Relaxed structures: Im-3m Ir3Ge7(110) on F-43m CdSe(110)

1 cell of Ir3Ge7(110) on 2 of CdSe(110), with [1-11] along [1-1-2]; the film is strained by −0.4% and −0.4% in the plane and +0.5% along its normal. The learned potential PET-MAD placed the film on the substrate, for up to three pairs of terminations. DFT then relaxed up to 6 Å on each side of the interface, with the rest of the substrate held and the rest of the film rigid, and the same atoms of each slab alone.

The interface (22 Cd, 28 Ge, 12 Ir and 22 Se atoms), relaxed in r2SCAN+rVV10:
84
Lattice="4.3211 6.1109 0 -4.3211 6.1109 0 0 0 50.4" pbc="T T F"
Se -2.155 7.804 7.39
Se 2.166 7.804 7.39
Cd 0.005 0.479 8.122
Cd 0.005 6.59 8.122
Cd -2.156 3.071 9.615
Cd 2.165 3.071 9.615
Se 0.004 4.597 9.785
Se 0.004 10.708 9.785
Cd 0.005 0.041 11.941
Cd 0.005 6.152 11.941
Se -2.156 7.685 11.852
Se 2.165 7.685 11.852
Cd -2.161 3.055 14.047
Cd 2.161 3.055 14.047
Se 0 4.583 14.047
Se 0 10.694 14.047
Cd 0 0 16.207
Cd 0 6.111 16.207
Se -2.161 7.639 16.207
Se 2.161 7.639 16.207
Cd -2.16 3.055 18.368
Cd 2.16 3.055 18.368
Se 0 4.583 18.368
Se 0 10.694 18.368
Cd 0 0 20.529
Cd 0 6.111 20.529
Se -2.161 7.639 20.529
Se 2.161 7.639 20.529
Cd -2.161 3.055 22.689
Cd 2.161 3.055 22.689
Se 0 4.583 22.689
Se 0 10.694 22.689
Cd -0.004 0.006 24.838
Cd 0.023 6.117 24.839
Se -2.151 7.623 24.836
Se 2.17 7.677 24.868
Cd -2.144 3.19 26.942
Se 0.1 4.612 27.008
Se -0.066 10.723 27.007
Cd -2.143 9.072 27.065
Cd 0.32 6.283 29.061
Cd 4.053 6.282 29.061
Se -2.135 7.349 29.058
Se 2.187 8.318 29.415
Ir 2.186 6.334 31.147
Ge 0.784 4.318 31.175
Ge -0.73 10.429 31.172
Ir -2.134 8.511 31.293
Ge 0.034 1.299 32.135
Ge 0.019 7.41 32.136
Ge -0.796 4.323 33.121
Ge 0.849 10.434 33.12
Ir -2.134 6.453 33.248
Ir 2.187 8.275 33.226
Ge 2.187 5.819 33.629
Ge -2.133 8.94 33.697
Ge -0.688 2.291 35.231
Ir 0.79 4.325 35.18
Ge -3.584 6.353 35.24
Ge -0.684 6.354 35.242
Ge 0.744 8.403 35.234
Ir -0.738 10.435 35.18
Ge 2.186 5.851 36.746
Ge -2.136 8.91 36.747
Ge -0.684 4.32 37.268
Ir -2.137 6.398 37.297
Ir 2.193 8.355 37.299
Ge 0.734 10.433 37.269
Ge 0.027 1.261 38.382
Ge 0.026 7.376 38.383
Ir 2.184 6.382 39.224
Ir -2.135 8.372 39.225
Ge 0.765 4.322 39.292
Ge -0.715 10.43 39.292
Ge -2.139 5.898 39.908
Ge 2.187 8.853 39.908
Ir -0.705 4.322 41.231
Ir 0.754 10.431 41.23
Ge 0.808 2.352 41.49
Ge 0.817 6.287 41.493
Ge 3.568 6.291 41.489
Ge -0.754 8.453 41.49
Ge -2.135 5.722 42.951
Ge 2.18 9.061 42.963

The strained slab of Im-3m Ir3Ge7(110) alone (28 Ge and 12 Ir atoms), relaxed in r2SCAN+rVV10:
40
Lattice="4.3211 6.1109 0 -4.3211 6.1109 0 0 0 25.6" pbc="T T F"
Ge -0.775 10.469 6.846
Ge 0.841 4.358 6.853
Ir 2.192 6.303 7.188
Ir -2.128 8.523 7.187
Ge 0.032 1.302 7.755
Ge 0.032 7.414 7.757
Ge -0.772 4.358 8.892
Ge 0.833 10.468 8.89
Ir -2.129 6.483 8.99
Ir 2.193 8.342 8.991
Ge 2.192 5.877 9.529
Ge -2.128 8.949 9.53
Ge -0.689 2.335 11.007
Ir 0.793 4.359 10.998
Ge -3.566 6.379 11.007
Ge -0.691 6.381 11.008
Ge 0.756 8.446 11.009
Ir -0.729 10.469 10.999
Ge 2.192 5.885 12.543
Ge -2.131 8.944 12.544
Ge -0.678 4.355 13.065
Ir -2.131 6.432 13.094
Ir 2.198 8.39 13.096
Ge 0.74 10.468 13.066
Ge 0.033 1.296 14.179
Ge 0.031 7.41 14.179
Ir 2.19 6.417 15.021
Ir -2.13 8.406 15.022
Ge 0.771 4.357 15.089
Ge -0.709 10.465 15.089
Ge -2.133 5.933 15.705
Ge 2.193 8.887 15.705
Ir -0.7 4.356 17.028
Ir 0.76 10.466 17.027
Ge 0.814 2.386 17.287
Ge 0.823 6.322 17.29
Ge 3.573 6.326 17.285
Ge -0.748 8.488 17.287
Ge -2.13 5.757 18.748
Ge 2.185 9.095 18.76

The interface (22 Cd, 28 Ge, 12 Ir and 22 Se atoms), relaxed in r2SCAN+rVV10:
84
Lattice="4.3211 6.1109 0 -4.3211 6.1109 0 0 0 50.4" pbc="T T F"
Se -2.155 7.804 7.552
Se 2.166 7.804 7.552
Cd 0.005 0.479 8.284
Cd 0.005 6.59 8.284
Cd -2.156 3.071 9.776
Cd 2.165 3.071 9.776
Se 0.004 4.597 9.946
Se 0.004 10.708 9.946
Se -2.156 7.685 12.013
Se 2.165 7.685 12.013
Cd 0.005 0.041 12.103
Cd 0.005 6.152 12.103
Cd -2.161 3.055 14.208
Cd 2.161 3.055 14.208
Se 0 4.583 14.208
Se 0 10.694 14.208
Cd 0 0 16.369
Cd 0 6.111 16.369
Se -2.161 7.639 16.369
Se 2.161 7.639 16.369
Cd -2.16 3.055 18.529
Cd 2.16 3.055 18.529
Se 0 4.583 18.529
Se 0 10.694 18.529
Cd 0 0 20.69
Cd 0 6.111 20.69
Se -2.161 7.639 20.69
Se 2.161 7.639 20.69
Cd -2.161 3.055 22.85
Cd 2.161 3.055 22.85
Se 0 4.583 22.85
Se 0 10.694 22.85
Se 2.207 7.567 24.9
Cd -4.254 6.109 24.998
Cd 0.005 6.098 25.058
Se -2.146 7.67 25.061
Cd -1.974 3.118 26.916
Se 0.042 10.472 26.974
Cd 2.044 3.054 27.266
Se 0.042 4.774 27.37
Se 2.635 7.441 28.809
Cd -3.847 5.543 29.228
Se -2.119 7.666 29.464
Cd 0.318 6.319 29.661
Ge -1.245 2.866 30.686
Ir 0.879 2.161 31.722
Ir 1.196 10.152 31.731
Ge 3.892 6.042 31.773
Ge 1.06 4.779 31.961
Ge -2.017 6.197 32
Ge 0.904 7.614 32.161
Ge -1.909 8.283 33.731
Ge -0.389 10.254 33.72
Ge -0.427 2.068 33.776
Ir -0.395 6.166 33.846
Ir 2.379 6.17 33.78
Ge -1.827 4.084 33.85
Ge 1.016 4.631 35.29
Ge 0.985 7.697 35.31
Ge 3.871 6.168 35.844
Ir 1.001 2.143 35.854
Ge -1.901 6.174 35.859
Ir 0.978 10.197 35.858
Ge -1.168 3.106 36.86
Ge -1.169 9.219 36.858
Ir 0.989 4.09 37.833
Ir 0.992 8.251 37.834
Ge -0.441 6.155 37.867
Ge 2.422 6.186 37.868
Ge 0.986 1.622 38.438
Ge 0.993 10.719 38.442
Ir -1.938 6.171 39.824
Ir 3.914 6.178 39.828
Ge 2.479 4.157 39.912
Ge -0.5 8.187 39.909
Ge -0.434 4.132 40.009
Ge 2.421 8.219 40.007
Ge 0.863 1.391 41.698
Ge -3.201 4.837 41.694
Ir 1.162 4.055 41.92
Ir 0.819 8.302 41.914
Ge -0.443 6.03 42.072
Ge 2.402 6.32 42.06
Ge -1.172 9.232 42.846

The strained slab of Im-3m Ir3Ge7(110) alone (28 Ge and 12 Ir atoms), relaxed in r2SCAN+rVV10:
40
Lattice="4.3211 6.1109 0 -4.3211 6.1109 0 0 0 25.6" pbc="T T F"
Ge -1.112 3.139 6.738
Ge 4.004 6.068 7.628
Ge -1.893 6.325 7.616
Ir 0.866 2.249 7.715
Ir 1.233 10.142 7.714
Ge 0.963 7.759 8.247
Ge 1.135 4.629 8.252
Ge -1.861 8.238 9.668
Ge -0.361 10.26 9.669
Ge -0.444 2.097 9.761
Ge -1.78 4.186 9.759
Ir -0.335 6.205 9.758
Ir 2.436 6.185 9.755
Ge 1.066 4.665 11.262
Ge 1.034 7.727 11.26
Ir 1.06 2.162 11.795
Ge -1.837 6.198 11.803
Ge 3.936 6.19 11.802
Ir 1.041 10.229 11.796
Ge -1.109 3.133 12.801
Ge -1.11 9.246 12.8
Ir 1.049 4.117 13.774
Ge -0.381 6.182 13.809
Ge 2.481 6.213 13.81
Ir 1.051 8.278 13.775
Ge 1.046 1.649 14.379
Ge -3.268 4.635 14.383
Ir -1.879 6.198 15.765
Ir 3.974 6.205 15.77
Ge -0.441 8.214 15.85
Ge 2.539 4.184 15.853
Ge 2.48 8.245 15.949
Ge -0.374 4.159 15.95
Ge 0.922 1.418 17.64
Ge -3.141 4.864 17.636
Ir 1.222 4.082 17.862
Ir 0.879 8.329 17.855
Ge -0.383 6.057 18.013
Ge 2.462 6.346 18.002
Ge -1.113 9.259 18.788

The interface (22 Cd, 28 Ge, 12 Ir and 22 Se atoms), relaxed in r2SCAN+rVV10:
84
Lattice="4.3211 6.1109 0 -4.3211 6.1109 0 0 0 50.4" pbc="T T F"
Se -2.155 7.804 7.699
Se 2.166 7.804 7.699
Cd 0.005 0.479 8.431
Cd 0.005 6.59 8.431
Cd -2.156 3.071 9.924
Cd 2.165 3.071 9.924
Se 0.004 4.597 10.093
Se 0.004 10.708 10.093
Cd 0.005 0.041 12.25
Cd 0.005 6.152 12.25
Se -2.156 7.685 12.161
Se 2.165 7.685 12.161
Cd -2.161 3.055 14.355
Cd 2.161 3.055 14.355
Se 0 4.583 14.355
Se 0 10.694 14.355
Cd 0 0 16.516
Cd 0 6.111 16.516
Se -2.161 7.639 16.516
Se 2.161 7.639 16.516
Cd -2.16 3.055 18.677
Cd 2.16 3.055 18.677
Se 0 4.583 18.677
Se 0 10.694 18.677
Cd 0 0 20.837
Cd 0 6.111 20.837
Se -2.161 7.639 20.837
Se 2.161 7.639 20.837
Cd -2.161 3.055 22.998
Cd 2.161 3.055 22.998
Se 0 4.583 22.998
Se 0 10.694 22.998
Se 2.157 7.536 25.016
Cd -0.028 6.064 25.208
Se -2.164 7.634 25.205
Cd 0.019 12.165 25.226
Cd -2.19 3.1 27.035
Se -0.016 4.492 27.36
Cd -2.144 9.086 27.429
Se 0.012 10.658 27.431
Se 2.161 7.165 28.67
Cd -0.15 5.902 29.612
Se -2.129 7.617 29.643
Cd -4.208 5.984 29.724
Ge 2.027 8.005 30.961
Ge 2.017 4.613 31.103
Ge -1.012 4.433 32.086
Ge 0.678 10.51 32.101
Ge -0.802 8.358 32.203
Ge 0.424 2.297 32.322
Ir 0.612 6.327 32.392
Ir 3.414 6.33 32.406
Ge 2.018 4.793 33.845
Ge 2.001 7.805 33.866
Ir -2.312 4.211 34.33
Ir -2.302 8.365 34.315
Ge -3.725 6.29 34.363
Ge -0.878 6.292 34.359
Ge -0.142 3.238 35.303
Ge -0.153 9.344 35.301
Ir 2.013 4.208 36.299
Ir 2.016 8.388 36.33
Ge 0.577 6.298 36.378
Ge 3.455 6.298 36.378
Ge -2.304 4.775 36.872
Ge -2.307 7.824 36.87
Ge -0.861 2.217 38.44
Ge 0.57 4.274 38.44
Ir -3.693 6.303 38.379
Ir -0.92 6.3 38.377
Ge 0.568 8.326 38.441
Ge -0.86 10.384 38.441
Ge -2.308 4.801 39.916
Ge -2.306 7.8 39.917
Ir 2.014 4.181 40.422
Ir 2.011 8.425 40.423
Ge 0.654 6.3 40.603
Ge 3.369 6.301 40.59
Ge -0.149 3.252 41.703
Ge -0.145 9.349 41.701
Ir -2.309 4.351 42.256
Ir -2.311 8.257 42.255
Ge -3.684 6.302 42.579
Ge -0.934 6.305 42.597

The strained slab of Im-3m Ir3Ge7(110) alone (28 Ge and 12 Ir atoms), relaxed in r2SCAN+rVV10:
40
Lattice="4.3211 6.1109 0 -4.3211 6.1109 0 0 0 25.6" pbc="T T F"
Ge 2.027 5.07 6.868
Ge 2.027 7.918 7.215
Ge 0.763 1.987 8.268
Ge -1.028 8.098 8.269
Ge -0.557 4.163 8.568
Ir 0.625 6.296 8.597
Ir 3.43 6.296 8.597
Ge 0.292 10.274 8.567
Ge 2.028 4.731 9.991
Ge 2.027 7.827 9.993
Ir -2.293 4.212 10.47
Ge -3.705 6.298 10.556
Ge -0.883 6.298 10.556
Ir -2.294 8.357 10.568
Ge -0.136 3.22 11.492
Ge -0.131 9.331 11.493
Ir 2.027 4.208 12.504
Ir 2.027 8.373 12.482
Ge 0.591 6.278 12.555
Ge 3.463 6.278 12.555
Ge -2.292 4.748 13.056
Ge -2.295 7.796 13.053
Ge -0.85 2.19 14.624
Ge 0.581 4.247 14.624
Ir -3.681 6.275 14.563
Ir -0.908 6.273 14.561
Ge 0.58 8.298 14.624
Ge -0.848 10.357 14.625
Ge -2.297 4.773 16.1
Ge -2.294 7.772 16.101
Ir 2.025 4.154 16.606
Ir 2.023 8.397 16.607
Ge 0.666 6.272 16.787
Ge 3.381 6.274 16.774
Ge -0.137 3.224 17.887
Ge -0.133 9.321 17.885
Ir -2.297 4.324 18.44
Ir -2.299 8.23 18.439
Ge -3.672 6.275 18.763
Ge -0.922 6.277 18.781
